Relaxed structures: FrMnCl3

In FrMnCl3, one Mn atom in 6 was replaced by Al or Bi. All runs used one cell of 30 atoms, in which the atoms and the lattice relaxed.

FrMnCl3 (P63/mmc), spin-polarized, relaxed in r2SCAN (VASP):
{"group": "P6_3/mmc", "cell": {"a": 7.419, "c": 6.243}, "sites": [["Cl", "6h", 0.1557, 0.3113, 0.25], ["Fr", "2d", "1/3", "2/3", 0.75], ["Mn", "2a", 0, 0, 0]]}

FrMnCl3 (P63/mmc), spin-polarized, relaxed in PBEsol (VASP):
{"group": "P6_3/mmc", "cell": {"a": 7.295, "c": 6.146}, "sites": [["Cl", "6h", 0.1567, 0.3134, 0.75], ["Fr", "2c", "1/3", "2/3", 0.25], ["Mn", "2a", 0, 0, 0]]}

Al substituting for Mn in FrMnCl3 (P63/mmc), 1 in 6, spin-polarized, relaxed in r2SCAN (VASP):
{"group": "R-3", "cell": {"a": 12.869, "c": 18.327}, "sites": [["Al", "3a", 0, 0, 0], ["Cl", "18f", 0.0002, 0.8536, 0.9249], ["Cl", "18f", 0.0024, 0.8417, 0.5836], ["Cl", "18f", 0.0027, 0.1603, 0.7516], ["Fr", "18f", 0.002, 0.6617, 0.0837], ["Mn", "3b", 0, 0, 0.5], ["Mn", "6c", 0, 0, 0.1739], ["Mn", "6c", 0, 0, 0.3372]]}

Al substituting for Mn in FrMnCl3 (P63/mmc), 1 in 6, spin-polarized, relaxed in PBEsol (VASP):
{"group": "R-3", "cell": {"a": 12.661, "c": 18.038}, "sites": [["Al", "3a", 0, 0, 0], ["Cl", "18f", 0.0003, 0.8516, 0.9239], ["Cl", "18f", 0.0022, 0.8409, 0.5835], ["Cl", "18f", 0.0027, 0.1613, 0.7512], ["Fr", "18f", 0.002, 0.662, 0.0836], ["Mn", "3b", 0, 0, 0.5], ["Mn", "6c", 0, 0, 0.1747], ["Mn", "6c", 0, 0, 0.3373]]}

Bi substituting for Mn in FrMnCl3 (P63/mmc), 1 in 6, spin-polarized, relaxed in r2SCAN (VASP):
{"group": "R-3", "cell": {"a": 13.052, "c": 18.466}, "sites": [["Bi", "3a", 0, 0, 0], ["Cl", "18f", 0, 0.1533, 0.7544], ["Cl", "18f", 0.0003, 0.8473, 0.5848], ["Cl", "18f", 0.0003, 0.825, 0.9125], ["Fr", "18f", 0.0024, 0.6617, 0.0819], ["Mn", "3b", 0, 0, 0.5], ["Mn", "6c", 0, 0, 0.1593], ["Mn", "6c", 0, 0, 0.3288]]}

Bi substituting for Mn in FrMnCl3 (P63/mmc), 1 in 6, spin-polarized, relaxed in PBEsol (VASP):
{"group": "R-3", "cell": {"a": 12.827, "c": 18.199}, "sites": [["Bi", "3a", 0, 0, 0], ["Cl", "18f", 0.0001, 0.8262, 0.9115], ["Cl", "18f", 0.0003, 0.1554, 0.7534], ["Cl", "18f", 0.0006, 0.846, 0.5846], ["Fr", "18f", 0.0029, 0.6608, 0.082], ["Mn", "3b", 0, 0, 0.5], ["Mn", "6c", 0, 0, 0.1621], ["Mn", "6c", 0, 0, 0.329]]}
